Relaxed structures from a DFT study of CH2CH adsorbed on Co(0001)

They can include metastable forms and reference structures, such as a clean host or a free molecule. Learned potentials proposed many of the starting structures, and made any amorphous part.

A slab (C2Co64H3, net moment 103 μB), relaxed in rev-vdW-DF2 with the first 32 atoms held:
69
Lattice="9.913 0 0 -4.9565 8.5849 0 0 0 22.5" pbc="T T F"
Co 0 1.431 6
Co 2.478 1.431 6
Co 4.957 1.431 6
Co 7.435 1.431 6
Co -1.239 3.577 6
Co 1.239 3.577 6
Co 3.717 3.577 6
Co 6.196 3.577 6
Co -2.478 5.723 6
Co 0 5.723 6
Co 2.478 5.723 6
Co 4.957 5.723 6
Co -3.717 7.87 6
Co -1.239 7.87 6
Co 1.239 7.87 6
Co 3.717 7.87 6
Co 1.239 0.715 8.001
Co 3.717 0.715 8.001
Co 6.196 0.715 8.001
Co 8.674 0.715 8.001
Co 0 2.862 8.001
Co 2.478 2.862 8.001
Co 4.957 2.862 8.001
Co 7.435 2.862 8.001
Co -1.239 5.008 8.001
Co 1.239 5.008 8.001
Co 3.717 5.008 8.001
Co 6.196 5.008 8.001
Co -2.478 7.154 8.001
Co 0 7.154 8.001
Co 2.478 7.154 8.001
Co 4.957 7.154 8.001
Co 0.008 1.43 10.034
Co 2.483 1.431 10.039
Co 4.967 1.422 10.045
Co 7.434 1.424 10.042
Co -1.234 3.575 10.037
Co 1.245 3.575 10.037
Co 3.727 3.574 10.038
Co 6.204 3.574 10.038
Co -2.469 5.723 10.034
Co 0.01 5.729 10.036
Co 2.487 5.732 10.048
Co 4.967 5.721 10.037
Co -3.711 7.866 10.038
Co -1.23 7.871 10.033
Co 1.247 7.861 10.047
Co 3.719 7.861 10.036
Co 1.242 0.711 11.98
Co 3.692 0.722 11.971
Co 6.208 0.729 12.021
Co 8.704 0.724 11.961
Co 0.001 2.863 11.979
Co 2.485 2.861 11.979
Co 4.962 2.863 11.976
Co 7.441 2.862 11.975
Co -1.231 5.012 11.972
Co 1.245 4.984 11.961
Co 3.735 4.996 11.975
Co 6.208 5.004 11.976
Co -0.039 7.147 12.039
Co 4.97 7.149 11.975
Co -2.469 7.152 11.979
Co 2.528 7.132 12.058
C 1.173 7.812 13.368
H 6.139 0.317 13.771
C 2.041 6.952 14.089
H 1.735 5.929 14.331
H 2.778 7.372 14.784

A slab (C2Co64H3, net moment 103.2 μB), relaxed in rev-vdW-DF2 with the first 32 atoms held:
69
Lattice="9.913 0 0 -4.9565 8.5849 0 0 0 22.5" pbc="T T F"
Co 0 1.431 6
Co 2.478 1.431 6
Co 4.957 1.431 6
Co 7.435 1.431 6
Co -1.239 3.577 6
Co 1.239 3.577 6
Co 3.717 3.577 6
Co 6.196 3.577 6
Co -2.478 5.723 6
Co 0 5.723 6
Co 2.478 5.723 6
Co 4.957 5.723 6
Co -3.717 7.87 6
Co -1.239 7.87 6
Co 1.239 7.87 6
Co 3.717 7.87 6
Co 1.239 0.715 8.001
Co 3.717 0.715 8.001
Co 6.196 0.715 8.001
Co 8.674 0.715 8.001
Co 0 2.862 8.001
Co 2.478 2.862 8.001
Co 4.957 2.862 8.001
Co 7.435 2.862 8.001
Co -1.239 5.008 8.001
Co 1.239 5.008 8.001
Co 3.717 5.008 8.001
Co 6.196 5.008 8.001
Co -2.478 7.154 8.001
Co 0 7.154 8.001
Co 2.478 7.154 8.001
Co 4.957 7.154 8.001
Co 0.004 1.428 10.039
Co 2.483 1.442 10.048
Co 4.961 1.435 10.037
Co 7.441 1.429 10.035
Co -1.231 3.574 10.04
Co 1.252 3.569 10.039
Co 3.724 3.568 10.049
Co 6.2 3.577 10.034
Co -2.47 5.724 10.038
Co 0.005 5.721 10.036
Co 2.491 5.717 10.043
Co 4.958 5.714 10.044
Co -3.713 7.868 10.037
Co -1.232 7.866 10.037
Co 1.247 7.867 10.039
Co 3.724 7.866 10.038
Co 1.232 0.705 11.975
Co 3.722 0.691 11.96
Co 6.197 0.72 11.975
Co 8.672 0.712 11.977
Co -0.005 2.858 11.977
Co 5.004 2.855 12.043
Co 7.435 2.858 11.98
Co -1.235 5.004 11.981
Co 1.216 5.018 11.963
Co 3.714 5.021 12.021
Co 6.228 5.013 11.97
Co -2.477 7.154 11.979
Co 0.007 7.156 11.98
Co 2.481 7.155 11.976
Co 4.96 7.155 11.975
Co 2.438 2.841 12.059
C 3.786 3.519 13.374
H 3.788 4.608 13.773
C 2.905 2.673 14.094
H 3.194 1.647 14.341
H 2.17 3.107 14.784

A slab (C2Co64H3, net moment 102.9 μB), relaxed in rev-vdW-DF2 with the first 32 atoms held:
69
Lattice="9.913 0 0 -4.9565 8.5849 0 0 0 22.5" pbc="T T F"
Co 0 1.431 6
Co 2.478 1.431 6
Co 4.957 1.431 6
Co 7.435 1.431 6
Co -1.239 3.577 6
Co 1.239 3.577 6
Co 3.717 3.577 6
Co 6.196 3.577 6
Co -2.478 5.723 6
Co 0 5.723 6
Co 2.478 5.723 6
Co 4.957 5.723 6
Co -3.717 7.87 6
Co -1.239 7.87 6
Co 1.239 7.87 6
Co 3.717 7.87 6
Co 1.239 0.715 8.001
Co 3.717 0.715 8.001
Co 6.196 0.715 8.001
Co 8.674 0.715 8.001
Co 0 2.862 8.001
Co 2.478 2.862 8.001
Co 4.957 2.862 8.001
Co 7.435 2.862 8.001
Co -1.239 5.008 8.001
Co 1.239 5.008 8.001
Co 3.717 5.008 8.001
Co 6.196 5.008 8.001
Co -2.478 7.154 8.001
Co 0 7.154 8.001
Co 2.478 7.154 8.001
Co 4.957 7.154 8.001
Co 0.009 1.428 10.033
Co 2.486 1.427 10.037
Co 4.976 1.422 10.05
Co 7.434 1.424 10.038
Co -1.233 3.574 10.038
Co 1.248 3.571 10.037
Co 3.727 3.575 10.038
Co 6.205 3.576 10.038
Co -2.467 5.721 10.034
Co 0.012 5.721 10.033
Co 2.484 5.725 10.043
Co 4.965 5.72 10.037
Co -3.709 7.865 10.038
Co -1.223 7.865 10.038
Co 1.241 7.871 10.046
Co 3.72 7.861 10.04
Co 1.245 0.71 11.979
Co 3.702 0.726 11.96
Co 8.703 0.73 11.961
Co 0.002 2.86 11.979
Co 2.486 2.862 11.979
Co 4.959 2.876 11.976
Co 7.442 2.868 11.975
Co -1.232 5.011 11.977
Co 1.237 4.976 11.969
Co 3.726 5.005 11.977
Co 6.205 5.012 11.975
Co -0.02 7.117 12.043
Co -2.466 7.152 11.975
Co 2.502 7.151 12.017
Co 4.965 7.151 11.976
Co 6.208 0.763 12.061
C 1.164 7.839 13.366
H 2.107 7.282 13.758
C 5.842 0.438 14.097
H 4.812 0.707 14.352
H 6.594 0.846 14.784

A slab (C2Co64H3, net moment 103 μB), relaxed in rev-vdW-DF2 with the first 32 atoms held:
69
Lattice="9.913 0 0 -4.9565 8.5849 0 0 0 22.5" pbc="T T F"
Co 0 1.431 6
Co 2.478 1.431 6
Co 4.957 1.431 6
Co 7.435 1.431 6
Co -1.239 3.577 6
Co 1.239 3.577 6
Co 3.717 3.577 6
Co 6.196 3.577 6
Co -2.478 5.723 6
Co 0 5.723 6
Co 2.478 5.723 6
Co 4.957 5.723 6
Co -3.717 7.87 6
Co -1.239 7.87 6
Co 1.239 7.87 6
Co 3.717 7.87 6
Co 1.239 0.715 8.001
Co 3.717 0.715 8.001
Co 6.196 0.715 8.001
Co 8.674 0.715 8.001
Co 0 2.862 8.001
Co 2.478 2.862 8.001
Co 4.957 2.862 8.001
Co 7.435 2.862 8.001
Co -1.239 5.008 8.001
Co 1.239 5.008 8.001
Co 3.717 5.008 8.001
Co 6.196 5.008 8.001
Co -2.478 7.154 8.001
Co 0 7.154 8.001
Co 2.478 7.154 8.001
Co 4.957 7.154 8.001
Co 0.009 1.431 10.034
Co 2.484 1.432 10.039
Co 4.967 1.423 10.044
Co 7.435 1.425 10.041
Co -1.233 3.576 10.037
Co 1.246 3.576 10.037
Co 3.727 3.576 10.038
Co 6.204 3.575 10.038
Co -2.469 5.724 10.034
Co 0.011 5.73 10.036
Co 2.488 5.733 10.048
Co 4.967 5.722 10.037
Co -3.71 7.867 10.039
Co -1.229 7.871 10.034
Co 1.248 7.862 10.047
Co 3.72 7.862 10.036
Co 1.243 0.712 11.98
Co 3.693 0.723 11.971
Co 6.209 0.733 12.02
Co 8.705 0.726 11.961
Co 0.002 2.865 11.979
Co 2.485 2.863 11.979
Co 4.962 2.865 11.976
Co 7.442 2.864 11.975
Co -1.23 5.015 11.972
Co 1.246 4.986 11.961
Co 3.735 4.997 11.976
Co 6.209 5.005 11.976
Co -0.036 7.149 12.042
Co -2.467 7.153 11.98
Co 4.971 7.15 11.975
Co 2.529 7.134 12.059
C 1.177 7.821 13.367
H 6.141 0.328 13.765
C 2.049 6.968 14.092
H 1.745 5.947 14.344
H 2.788 7.396 14.781

A slab (C2Co64H3, net moment 102.9 μB), relaxed in rev-vdW-DF2 with the first 32 atoms held:
69
Lattice="9.913 0 0 -4.9565 8.5849 0 0 0 22.5" pbc="T T F"
Co 0 1.431 6
Co 2.478 1.431 6
Co 4.957 1.431 6
Co 7.435 1.431 6
Co -1.239 3.577 6
Co 1.239 3.577 6
Co 3.717 3.577 6
Co 6.196 3.577 6
Co -2.478 5.723 6
Co 0 5.723 6
Co 2.478 5.723 6
Co 4.957 5.723 6
Co -3.717 7.87 6
Co -1.239 7.87 6
Co 1.239 7.87 6
Co 3.717 7.87 6
Co 1.239 0.715 8.001
Co 3.717 0.715 8.001
Co 6.196 0.715 8.001
Co 8.674 0.715 8.001
Co 0 2.862 8.001
Co 2.478 2.862 8.001
Co 4.957 2.862 8.001
Co 7.435 2.862 8.001
Co -1.239 5.008 8.001
Co 1.239 5.008 8.001
Co 3.717 5.008 8.001
Co 6.196 5.008 8.001
Co -2.478 7.154 8.001
Co 0 7.154 8.001
Co 2.478 7.154 8.001
Co 4.957 7.154 8.001
Co 0.003 1.423 10.039
Co 2.487 1.426 10.038
Co 4.973 1.426 10.038
Co 7.437 1.432 10.046
Co -1.24 3.57 10.038
Co 1.248 3.574 10.033
Co 3.725 3.574 10.037
Co 6.216 3.568 10.05
Co -2.469 5.722 10.038
Co 0.006 5.72 10.038
Co 2.487 5.717 10.037
Co 4.966 5.721 10.039
Co -3.709 7.867 10.037
Co -1.228 7.867 10.034
Co 1.251 7.868 10.033
Co 3.723 7.871 10.043
Co 1.248 0.712 11.976
Co 3.73 0.714 11.975
Co 6.177 0.679 12.044
Co 8.698 0.712 12.016
Co 0.029 2.876 11.961
Co 2.484 2.856 11.979
Co 4.94 2.872 11.959
Co -1.232 5.014 11.975
Co 1.242 5.007 11.978
Co 3.725 5.008 11.979
Co 6.198 5.021 11.976
Co 2.476 7.122 11.969
Co -2.469 7.158 11.975
Co 0.008 7.157 11.978
Co 4.965 7.152 11.977
Co 7.447 2.909 12.062
C 7.361 1.401 13.367
H 8.304 0.84 13.757
C 7.087 2.586 14.098
H 6.058 2.858 14.354
H 7.84 2.994 14.782
